Relaxed structures from a DFT study of one Sn atom on free-standing monolayer h-BN with a four-atom hole (one B and its three neighbours)

They can include metastable forms and reference structures, such as a clean host or a free molecule. Learned potentials proposed many of the starting structures, and made any amorphous part.

A slab (B35N33Sn), relaxed in r2SCAN+rVV10:
69
Lattice="14.9964 0 0 -7.4982 12.9873 0 0 0 14" pbc="T T F"
N 2.288 1.322 6.083
N 12.706 1.321 6.084
N 4.931 1.428 6.112
N 7.497 1.443 6.12
N 10.063 1.428 6.113
B 3.624 2.093 6.095
B 11.371 2.093 6.097
B 6.216 2.152 6.1
B 8.778 2.152 6.101
N 3.702 3.557 6.111
N 6.234 3.6 6.077
N 8.76 3.6 6.079
N 11.292 3.557 6.114
B 4.971 4.308 6.099
B 7.497 4.329 6.075
B 10.023 4.308 6.102
N 4.997 5.772 6.117
N 7.497 5.788 6.077
N 9.996 5.772 6.121
B 6.252 6.527 6.099
B 8.741 6.527 6.101
N 6.268 8.002 6.111
N 8.726 8.002 6.113
B 7.497 8.801 6.095
N 7.496 10.344 6.083
B 6.168 11.036 6.15
B 5.142 12.812 6.149
B 7.497 -0.001 6.176
B -1.027 2.127 6.151
B 1.025 2.127 6.151
N -1.217 3.575 6.211
N 1.215 3.575 6.21
B -2.473 4.298 6.179
B -0.001 4.339 6.232
B 2.47 4.298 6.176
N -2.498 5.756 6.207
N 2.495 5.756 6.204
B -3.75 6.494 6.177
B -1.254 6.491 6.248
B 1.251 6.491 6.246
B 3.747 6.494 6.173
N -3.763 7.948 6.207
N 3.76 7.947 6.203
B -5.013 8.698 6.178
B -2.505 8.657 6.248
B 2.502 8.657 6.245
B 5.01 8.698 6.175
N -5.012 10.147 6.212
N 5.009 10.147 6.208
B -3.742 10.818 6.233
B -1.253 10.827 6.248
B 1.249 10.827 6.246
B 3.739 10.818 6.229
B -6.172 11.034 6.152
N -3.796 12.253 6.211
N -1.267 12.271 6.206
N 1.264 12.271 6.205
N 3.793 12.253 6.209
B -5.144 12.814 6.152
B -2.542 12.979 6.177
B 2.539 12.978 6.177
N -0.001 5.775 6.257
N -1.254 7.935 6.265
N 1.251 7.935 6.264
B -0.002 8.658 6.27
N -2.499 10.1 6.258
N -0.002 10.105 6.265
N 2.495 10.1 6.254
Sn -7.49 12.983 7.925

A slab (B35N33Sn), relaxed in r2SCAN+rVV10:
69
Lattice="14.9964 0 0 -7.4982 12.9873 0 0 0 14" pbc="T T F"
N 7.497 1.428 5.839
N 4.993 1.416 5.867
N 10.001 1.416 5.854
B 6.244 2.152 5.869
B 8.75 2.152 5.862
N 6.248 3.602 5.919
N 8.746 3.602 5.915
B 7.497 4.338 5.942
B 1.24 10.793 5.949
N -3.743 12.228 5.944
N -1.249 12.238 5.884
N 1.246 12.238 5.872
N 3.741 12.228 5.923
B -2.499 12.963 5.889
B -0.001 12.967 5.857
B 2.497 12.963 5.872
B 3.722 2.092 5.975
B 11.273 2.092 5.964
B 4.992 4.312 6.009
B 10.002 4.312 6.005
N 7.497 5.797 6.005
B 6.258 6.536 6.046
B 8.736 6.535 6.048
N -2.486 10.066 6.017
N -0.001 10.063 5.995
N 2.484 10.066 5.996
B -3.72 10.794 6.014
B -1.243 10.794 5.961
B 3.717 10.794 5.992
N 2.468 1.313 6.091
N 12.526 1.313 6.08
N 3.743 3.557 6.064
N 11.251 3.557 6.057
N 5.01 5.776 6.058
N 9.984 5.776 6.059
B 3.753 6.482 6.111
B 11.24 6.482 6.118
N -3.763 7.934 6.11
N -1.249 7.889 6.139
N 1.247 7.889 6.13
N 3.76 7.934 6.095
N 6.271 8.013 6.079
N 8.722 8.013 6.085
B -2.496 8.623 6.092
B -0.001 8.616 6.092
B 2.493 8.623 6.076
B -5.01 8.694 6.097
B 5.007 8.693 6.083
B 7.497 8.82 6.091
N -5.005 10.145 6.089
N 5.002 10.144 6.071
N 7.497 10.382 6.116
B -6.149 11.051 6.117
B 6.145 11.051 6.106
B -5.052 12.815 6.071
B 5.049 12.814 6.056
B 2.502 4.281 6.221
B 12.492 4.281 6.22
N -2.51 5.735 6.187
N 2.507 5.735 6.183
B -1.25 6.439 6.216
B 1.247 6.44 6.211
N -0.001 5.699 6.292
N -1.278 3.533 6.448
B -0.001 4.246 6.434
N 1.276 3.534 6.45
B 1.36 2.079 6.632
B 13.633 2.077 6.624
Sn -0.005 1.075 8.161

A slab (B35N33Sn), relaxed in r2SCAN+rVV10:
69
Lattice="14.9964 0 0 -7.4982 12.9873 0 0 0 14" pbc="T T F"
Sn 0.003 1.103 5.838
B 1.36 2.08 7.388
B 13.635 2.08 7.382
N -1.277 3.535 7.569
N 1.275 3.535 7.574
B -0.001 4.247 7.592
N -0.001 5.7 7.741
B 2.502 4.282 7.8
B 12.492 4.282 7.795
N -2.51 5.735 7.837
N 2.507 5.735 7.839
B -1.25 6.439 7.818
B 1.247 6.439 7.818
N 2.466 1.311 7.927
N 12.528 1.312 7.917
N 11.251 3.556 7.944
N 5.01 5.775 7.948
N 9.984 5.775 7.945
B 3.754 6.482 7.901
B 11.24 6.482 7.901
N -3.763 7.934 7.917
N -1.249 7.889 7.899
N 1.247 7.889 7.897
N 3.761 7.934 7.913
N 6.272 8.013 7.92
N 8.722 8.013 7.921
B -2.496 8.622 7.943
B -0.001 8.616 7.94
B 2.494 8.623 7.937
B -5.01 8.693 7.923
B 5.007 8.693 7.918
B 7.497 8.82 7.911
N -5.004 10.144 7.935
N 5.002 10.144 7.927
N 7.497 10.382 7.889
B -6.148 11.051 7.898
B 6.145 11.051 7.893
B -5.053 12.812 7.949
B 5.05 12.812 7.938
B 3.721 2.091 8.041
B 11.273 2.091 8.031
N 3.743 3.556 7.952
B 4.992 4.312 7.998
B 10.001 4.312 7.992
N 7.497 5.796 7.99
B 6.258 6.535 7.954
B 8.736 6.535 7.953
N -2.487 10.065 8.019
N -0.001 10.063 8.031
N 2.484 10.065 8.009
B -3.72 10.793 8.017
B 3.718 10.793 8.005
N 4.992 1.415 8.147
N 10.001 1.415 8.137
B 6.244 2.152 8.137
B 8.75 2.152 8.131
N 6.248 3.601 8.082
N 8.746 3.601 8.077
B 7.497 4.337 8.053
B -1.243 10.793 8.068
B 1.24 10.793 8.061
N -3.744 12.228 8.082
N -1.249 12.238 8.137
N 1.246 12.238 8.13
N 3.741 12.228 8.068
B -2.5 12.962 8.133
B 2.497 12.962 8.121
N 7.497 1.428 8.162
B -0.001 12.966 8.151

A slab (B35N33), relaxed in r2SCAN+rVV10:
68
Lattice="14.9964 0 0 -7.4982 12.9873 0 0 0 14" pbc="T T F"
N 2.263 1.292 13.984
N 12.731 1.292 13.984
N 4.926 1.413 13.99
N 7.497 1.428 13.993
N 10.068 1.413 13.99
B -1.003 2.11 13.98
B 1 2.11 13.98
B 3.611 2.07 13.986
B 6.213 2.137 13.991
B 8.781 2.137 13.991
B 11.383 2.07 13.986
N 3.7 3.536 13.982
N 11.294 3.536 13.982
N -1.22 3.556 13.975
N 1.218 3.556 13.975
N 6.234 3.584 13.988
N 8.76 3.584 13.988
B -2.473 4.281 13.977
B -0.001 4.321 13.973
B 2.471 4.281 13.977
B 4.97 4.29 13.985
B 7.497 4.313 13.988
B 10.024 4.29 13.985
N -2.498 5.74 13.977
N 2.496 5.74 13.977
N -0.001 5.757 13.973
N 4.998 5.756 13.983
N 7.497 5.772 13.986
N 9.995 5.756 13.983
B -1.254 6.474 13.976
B 1.252 6.474 13.976
B 3.747 6.478 13.981
B 6.254 6.513 13.985
B 8.74 6.513 13.985
B 11.246 6.478 13.981
N -3.763 7.931 13.984
N -1.254 7.919 13.982
N 1.252 7.919 13.982
N 3.761 7.931 13.984
N 6.271 7.99 13.985
N 8.723 7.99 13.985
B -2.506 8.641 13.986
B -0.001 8.642 13.985
B 2.503 8.641 13.986
B -5.014 8.682 13.986
B 5.011 8.682 13.986
B 7.497 8.8 13.985
N -5.015 10.129 13.988
N -2.5 10.085 13.991
N -0.001 10.089 13.992
N 2.497 10.085 13.991
N 5.013 10.129 13.988
N 7.497 10.357 13.985
B -3.744 10.803 13.99
B -1.253 10.812 13.993
B 1.25 10.812 13.993
B 3.741 10.803 13.991
B -6.16 11.041 13.986
B 6.158 11.041 13.986
N -3.796 12.241 13.991
N 3.794 12.241 13.991
N -1.266 12.256 13.995
N 1.264 12.256 13.995
B -5.158 12.777 13.987
B 5.155 12.777 13.987
B -2.542 12.964 13.993
B -0.001 12.971 13.995
B 2.539 12.964 13.993
